Relaxed surfaces of Mg3Zr4N7 (C2/m)

Miller indices refer to the conventional cell with roughly a = 10.1 Å, b = 4.5 Å, c = 7.2 Å, beta = 98.1°. A slab's termination, or an adsorbate's site, needn't be the most stable one. Unless it was free, the lattice is the bulk crystal's, which may come from another functional.

A (010) slab (15 Mg, 35 N and 20 Zr atoms), relaxed in r2SCAN:
70
Lattice="7.1249 0 0 1.3345 10.0639 0 0 0 23.9638" pbc="T T F"
Mg 0 0 7.528
Mg 4.269 1.391 7.544
N 6.419 2.229 7.544
N 3.513 3.664 7.48
N 0.667 5.032 7.465
N 4.946 6.4 7.48
N 2.04 7.835 7.544
Mg 4.19 8.673 7.544
N 2.112 0.793 7.555
Zr 1.452 2.83 7.582
Zr 5.646 4.289 7.624
Zr 2.813 5.775 7.624
Zr 7.008 7.234 7.582
N 6.347 9.271 7.555
N 1.417 2.874 9.695
N 5.672 4.278 9.706
Mg 0.667 5.032 9.739
N 2.787 5.786 9.706
N 7.042 7.19 9.695
N 0 0 9.773
Zr 2.167 0.692 9.751
N 4.272 1.414 9.774
Zr 6.353 2.085 9.76
Mg 3.542 3.58 9.75
Mg 4.917 6.484 9.75
Zr 2.107 7.979 9.76
N 4.187 8.65 9.774
Zr 6.293 9.372 9.751
Mg 0 0 11.982
N 2.115 0.799 11.982
Mg 4.242 1.443 11.982
N 6.41 2.207 11.982
Zr 1.446 2.884 11.982
N 3.527 3.651 11.982
Zr 5.633 4.304 11.982
N 0.667 5.032 11.982
Zr 2.827 5.76 11.982
N 4.933 6.413 11.982
Zr 7.013 7.18 11.982
N 2.049 7.857 11.982
Mg 4.218 8.621 11.982
N 6.345 9.264 11.982
N 0 0 14.191
Zr 2.167 0.692 14.213
N 4.272 1.414 14.19
Zr 6.353 2.085 14.204
Mg 3.542 3.58 14.214
Mg 0.667 5.032 14.224
Mg 4.917 6.484 14.214
Zr 2.107 7.979 14.204
N 4.187 8.65 14.19
Zr 6.293 9.372 14.213
N 1.417 2.874 14.268
N 5.672 4.278 14.258
N 2.787 5.786 14.258
N 7.042 7.19 14.268
Zr 5.646 4.289 16.34
Zr 2.813 5.775 16.34
Mg 0 0 16.436
N 2.112 0.793 16.409
Mg 4.269 1.391 16.42
N 6.419 2.229 16.42
Zr 1.452 2.83 16.382
Zr 7.008 7.234 16.382
N 2.04 7.835 16.42
Mg 4.19 8.673 16.42
N 6.347 9.271 16.409
N 3.513 3.664 16.483
N 0.667 5.032 16.499
N 4.946 6.4 16.483

A (201) slab (9 Mg, 21 N and 12 Zr atoms), relaxed in r2SCAN:
42
Lattice="4.4819 0 0 -2.241 9.2757 0 0 0 26.0094" pbc="T T F"
Zr 0 2.862 7.486
N 2.241 3.022 7.487
N 0 0.968 8.054
Mg 2.241 0.962 8.2
N 0 8.128 8.671
Zr 2.241 8.139 8.71
Mg 0 6.046 9.241
N 2.241 6.018 9.229
N 0 3.792 9.353
Zr 2.241 3.849 9.491
Mg 0 1.618 10.273
N 2.241 1.635 10.274
N 2.241 8.69 10.761
Zr 0 8.729 10.852
N 0 6.5 11.425
Zr 2.241 6.47 11.409
N 2.241 4.327 11.783
Mg 0 4.367 11.911
Zr 2.241 2.24 12.347
N 0 2.212 12.445
Mg 0 0 13.005
N 2.241 0 13.005
N 2.241 7.064 13.565
Zr 0 7.035 13.662
Mg 2.241 4.908 14.099
N 0 4.948 14.226
Zr 0 2.805 14.6
N 2.241 2.776 14.584
Zr 2.241 0.547 15.157
N 0 0.586 15.248
N 0 7.641 15.736
Mg 2.241 7.658 15.737
Zr 0 5.427 16.518
N 2.241 5.484 16.656
Mg 2.241 3.23 16.769
N 0 3.258 16.78
Zr 0 1.137 17.3
N 2.241 1.147 17.339
Mg 0 8.313 17.809
N 2.241 8.307 17.955
N 0 6.254 18.523
Zr 2.241 6.413 18.523

A (010) slab (12 Mg, 28 N and 16 Zr atoms), relaxed in r2SCAN:
56
Lattice="7.1249 0 0 1.3345 10.0639 0 0 0 21.7229" pbc="T T F"
N 0.667 5.032 7.446
Mg 0 0 7.535
Mg 4.271 1.383 7.549
N 3.511 3.658 7.47
N 4.948 6.406 7.47
Mg 4.189 8.68 7.549
N 2.112 0.783 7.567
N 6.413 2.209 7.556
Zr 1.454 2.828 7.574
Zr 5.647 4.286 7.607
Zr 2.812 5.778 7.607
Zr 7.006 7.236 7.574
N 2.047 7.855 7.556
N 6.347 9.281 7.567
Zr 2.169 0.694 9.748
N 1.406 2.865 9.681
Mg 3.549 3.568 9.731
N 5.674 4.261 9.676
Mg 0.667 5.032 9.706
N 2.785 5.803 9.676
Mg 4.911 6.496 9.731
N 7.053 7.199 9.681
Zr 6.291 9.37 9.748
N 0 0 9.8
N 4.265 1.412 9.789
Zr 6.351 2.076 9.754
Zr 2.109 7.988 9.754
N 4.195 8.652 9.789
N 3.528 3.62 11.934
N 0.667 5.032 11.923
N 4.932 6.444 11.934
Mg 0 0 12.017
N 2.118 0.771 12.046
Mg 4.244 1.464 11.992
N 6.386 2.167 12.042
Zr 1.442 2.956 11.968
Zr 5.624 4.338 11.975
Zr 2.836 5.726 11.975
Zr 7.018 7.108 11.968
N 2.074 7.897 12.042
Mg 4.216 8.6 11.992
N 6.341 9.293 12.046
Zr 2.145 0.746 14.115
Zr 6.339 2.204 14.149
Zr 2.121 7.86 14.149
Zr 6.315 9.318 14.115
N 1.379 2.823 14.167
Mg 3.522 3.649 14.174
N 5.68 4.249 14.156
Mg 0.667 5.032 14.188
N 2.779 5.815 14.156
Mg 4.938 6.415 14.174
N 7.08 7.241 14.167
N 0 0 14.277
N 4.281 1.374 14.253
N 4.179 8.69 14.253

A (010) slab with H added as an adsorbate (1 H, 12 Mg, 28 N and 16 Zr atoms), relaxed in r2SCAN with the first 28 atoms held:
57
Lattice="7.1249 0 0 1.3345 10.0639 0 0 0 21.7229" pbc="T T F"
N 3.511 3.658 6.22
N 0.667 5.032 6.196
N 4.948 6.406 6.22
Mg 0 0 6.285
N 2.112 0.783 6.317
Mg 4.271 1.383 6.299
N 6.413 2.209 6.306
Zr 1.454 2.828 6.324
Zr 7.006 7.236 6.324
N 2.047 7.855 6.306
Mg 4.189 8.68 6.299
N 6.347 9.281 6.317
Zr 5.647 4.286 6.357
Zr 2.812 5.778 6.357
N 1.406 2.865 8.431
N 5.674 4.261 8.426
N 2.785 5.803 8.426
N 7.053 7.199 8.431
Zr 2.169 0.694 8.498
N 4.265 1.412 8.539
Zr 6.351 2.076 8.504
Mg 3.549 3.568 8.481
Mg 0.667 5.032 8.456
Mg 4.911 6.496 8.481
Zr 2.109 7.988 8.504
N 4.195 8.652 8.539
Zr 6.291 9.37 8.498
N 0 0 8.55
Mg 4.245 1.452 10.742
Zr 1.447 2.952 10.721
N 3.519 3.644 10.684
Zr 5.61 4.346 10.729
N 0.673 5.039 10.682
N 4.933 6.433 10.689
N 2.042 7.859 10.69
N 2.114 0.779 10.789
N 6.382 2.186 10.782
Zr 2.822 5.774 10.772
Zr 7.06 7.131 10.761
Mg 4.182 8.578 10.758
N 6.34 9.281 10.797
Mg 1.349 10.013 10.776
Zr 2.133 0.728 12.863
Zr 6.337 2.189 12.892
N 1.377 2.811 12.902
Mg 3.522 3.637 12.933
N 5.683 4.237 12.895
N 2.781 5.809 12.915
Mg 4.945 6.414 12.948
N 7.06 7.246 12.901
Zr 6.316 9.315 12.875
N 7.12 0.004 12.993
N 4.28 1.365 12.989
Mg 7.785 5.021 12.967
N 4.159 8.684 12.983
Zr 2.136 7.827 13.233
H 1.988 7.822 15.146

A (010) slab with H added as an adsorbate (1 H, 12 Mg, 28 N and 16 Zr atoms), relaxed in r2SCAN with the first 28 atoms held:
57
Lattice="7.1249 0 0 1.3345 10.0639 0 0 0 21.7229" pbc="T T F"
N 3.511 3.658 6.22
N 0.667 5.032 6.196
N 4.948 6.406 6.22
Mg 0 0 6.285
N 2.112 0.783 6.317
Mg 4.271 1.383 6.299
N 6.413 2.209 6.306
Zr 1.454 2.828 6.324
Zr 7.006 7.236 6.324
N 2.047 7.855 6.306
Mg 4.189 8.68 6.299
N 6.347 9.281 6.317
Zr 5.647 4.286 6.357
Zr 2.812 5.778 6.357
N 1.406 2.865 8.431
N 5.674 4.261 8.426
N 2.785 5.803 8.426
N 7.053 7.199 8.431
Zr 2.169 0.694 8.498
N 4.265 1.412 8.539
Zr 6.351 2.076 8.504
Mg 3.549 3.568 8.481
Mg 0.667 5.032 8.456
Mg 4.911 6.496 8.481
Zr 2.109 7.988 8.504
N 4.195 8.652 8.539
Zr 6.291 9.37 8.498
N 0 0 8.55
Mg 4.254 1.423 10.731
N 3.527 3.651 10.663
Zr 5.643 4.344 10.714
N 0.667 5.032 10.666
Zr 2.817 5.72 10.714
N 4.932 6.413 10.663
Mg 4.205 8.641 10.731
Mg 0 0 10.791
N 2.125 0.776 10.803
N 6.428 2.191 10.761
Zr 1.474 2.889 10.754
Zr 6.985 7.175 10.754
N 2.032 7.873 10.761
N 6.334 9.288 10.803
N 4.343 1.452 12.832
N 4.117 8.612 12.832
Zr 6.329 2.193 12.889
N 1.421 2.794 12.913
Mg 3.552 3.638 12.897
N 5.7 4.252 12.885
Mg 0.667 5.032 12.924
N 2.759 5.812 12.885
Mg 4.908 6.426 12.897
N 7.039 7.27 12.913
Zr 2.13 7.871 12.889
Zr 2.198 0.721 13.018
Zr 6.261 9.343 13.018
N 0 0 13.069
H 3.562 0 14.595

A (20-3) slab (12 Mg, 28 N and 16 Zr atoms), relaxed in r2SCAN:
56
Lattice="4.4819 0 0 2.241 15.9415 0 0 0 21.8413" pbc="T T F"
N 4.482 2.376 7.488
N 2.241 4.543 7.548
N 2.241 9.162 7.525
N 4.482 11.315 7.506
N 2.241 0.091 7.594
Zr 2.241 2.248 7.596
Zr 4.482 4.598 7.622
N 4.482 6.845 7.604
Mg 2.241 6.896 7.62
Zr 2.241 11.405 7.633
N 2.241 13.597 7.624
Mg 4.482 13.663 7.585
Mg 2.241 15.902 7.563
Zr 4.482 9.102 7.654
N 2.241 2.281 9.711
N 4.482 9.101 9.74
N 2.241 11.445 9.737
Zr 2.241 13.677 9.748
Zr 4.482 15.909 9.732
Mg 4.482 2.281 9.792
Zr 2.241 4.605 9.817
N 4.482 4.58 9.787
N 2.241 6.804 9.849
Zr 4.482 6.849 9.84
Mg 2.241 9.109 9.795
Mg 4.482 11.418 9.784
N 4.482 13.717 9.844
N 2.241 15.898 9.828
N 2.241 0.072 12.013
N 4.482 2.254 11.997
Mg 2.241 6.861 12.047
Zr 4.482 9.122 12.001
N 2.241 9.167 11.993
Zr 2.241 11.365 12.024
Mg 4.482 13.69 12.049
Zr 4.482 0.062 12.109
Zr 2.241 2.293 12.094
N 2.241 4.526 12.105
Mg 4.482 4.553 12.057
N 4.482 6.87 12.101
N 4.482 11.391 12.054
N 2.241 13.689 12.13
N 2.241 2.374 14.217
Zr 2.241 4.566 14.209
Zr 4.482 6.868 14.188
Mg 2.241 9.074 14.222
N 4.482 9.125 14.238
Zr 4.482 11.373 14.219
Zr 2.241 13.722 14.245
N 2.241 15.879 14.248
Mg 2.241 0.069 14.278
Mg 4.482 2.307 14.256
N 4.482 4.656 14.336
N 2.241 6.808 14.317
N 2.241 11.427 14.294
N 4.482 13.595 14.353

A (20-3) slab with H added as an adsorbate (1 H, 24 Mg, 56 N and 32 Zr atoms), relaxed in r2SCAN with the first 56 atoms held:
113
Lattice="8.9638 0 0 2.241 15.9415 0 0 0 21.8413" pbc="T T F"
N 4.482 2.376 6.238
N 8.964 2.376 6.238
N 2.241 0.091 6.344
N 6.723 0.091 6.344
Zr 2.241 2.248 6.346
Zr 6.723 2.248 6.346
N 2.241 4.543 6.298
N 6.723 4.543 6.298
N 2.241 9.162 6.275
N 6.723 9.162 6.275
N 4.482 11.315 6.256
N 8.964 11.315 6.256
Mg 4.482 13.663 6.335
Mg 8.964 13.663 6.335
Mg 2.241 15.902 6.313
Mg 6.723 15.902 6.313
Zr 4.482 4.598 6.372
Zr 8.964 4.598 6.372
N 4.482 6.845 6.354
N 8.964 6.845 6.354
Mg 2.241 6.896 6.37
Mg 6.723 6.896 6.37
Zr 4.482 9.102 6.404
Zr 8.964 9.102 6.404
Zr 2.241 11.405 6.383
Zr 6.723 11.405 6.383
N 2.241 13.597 6.374
N 6.723 13.597 6.374
N 2.241 2.281 8.461
Mg 4.482 2.281 8.542
N 6.723 2.281 8.461
Mg 8.964 2.281 8.542
N 4.482 4.58 8.537
N 8.964 4.58 8.537
Mg 2.241 9.109 8.545
N 4.482 9.101 8.49
Mg 6.723 9.109 8.545
N 8.964 9.101 8.49
N 2.241 11.445 8.487
Mg 4.482 11.418 8.534
N 6.723 11.445 8.487
Mg 8.964 11.418 8.534
Zr 2.241 13.677 8.498
Zr 6.723 13.677 8.498
Zr 4.482 15.909 8.482
Zr 8.964 15.909 8.482
Zr 2.241 4.605 8.567
Zr 6.723 4.605 8.567
N 2.241 6.804 8.599
Zr 4.482 6.849 8.59
N 6.723 6.804 8.599
Zr 8.964 6.849 8.59
N 4.482 13.717 8.594
N 8.964 13.717 8.594
N 2.241 15.898 8.578
N 6.723 15.898 8.578
N 4.481 2.254 10.744
N 8.964 2.257 10.742
Zr 4.482 9.118 10.748
N 2.239 9.18 10.74
N 6.724 9.181 10.741
N 2.241 0.066 10.762
N 6.722 0.071 10.76
Zr 2.242 2.29 10.836
Zr 6.721 2.293 10.835
Mg 8.964 4.541 10.807
Mg 4.481 4.553 10.801
Mg 2.238 6.862 10.795
Mg 6.726 6.861 10.795
N 8.964 6.884 10.843
Zr 8.964 9.157 10.794
Zr 2.202 11.37 10.769
N 4.482 11.396 10.839
Zr 6.762 11.369 10.769
N 8.964 11.368 10.772
Mg 4.482 13.687 10.803
Mg 8.963 13.661 10.815
Zr 4.484 0.063 10.854
Zr 8.961 0.062 10.853
N 2.241 4.525 10.852
N 6.723 4.527 10.852
N 4.482 6.872 10.852
N 2.239 13.684 10.881
N 6.724 13.683 10.881
Zr 4.482 6.866 12.935
Zr 8.964 6.857 12.939
N 8.963 9.091 12.946
Mg 2.241 0.066 13.026
Mg 6.723 0.08 13.023
Mg 4.481 2.309 13.003
Mg 8.964 2.306 13.002
N 2.241 2.371 12.963
N 6.723 2.372 12.962
Zr 2.246 4.561 12.953
Zr 6.718 4.561 12.954
Mg 2.242 9.069 12.982
N 4.482 9.132 12.99
Mg 6.722 9.069 12.983
N 2.246 11.434 13.003
Zr 4.481 11.361 12.966
N 6.717 11.434 13.006
Zr 2.243 13.729 12.997
Zr 6.72 13.729 12.998
N 2.235 15.876 12.994
N 6.729 15.875 12.994
N 4.482 4.654 13.08
N 8.964 4.658 13.072
N 2.242 6.805 13.057
N 6.722 6.806 13.058
N 4.482 13.594 13.097
N 8.963 13.567 13.083
Zr 8.964 11.386 13.263
H 8.971 11.224 15.184
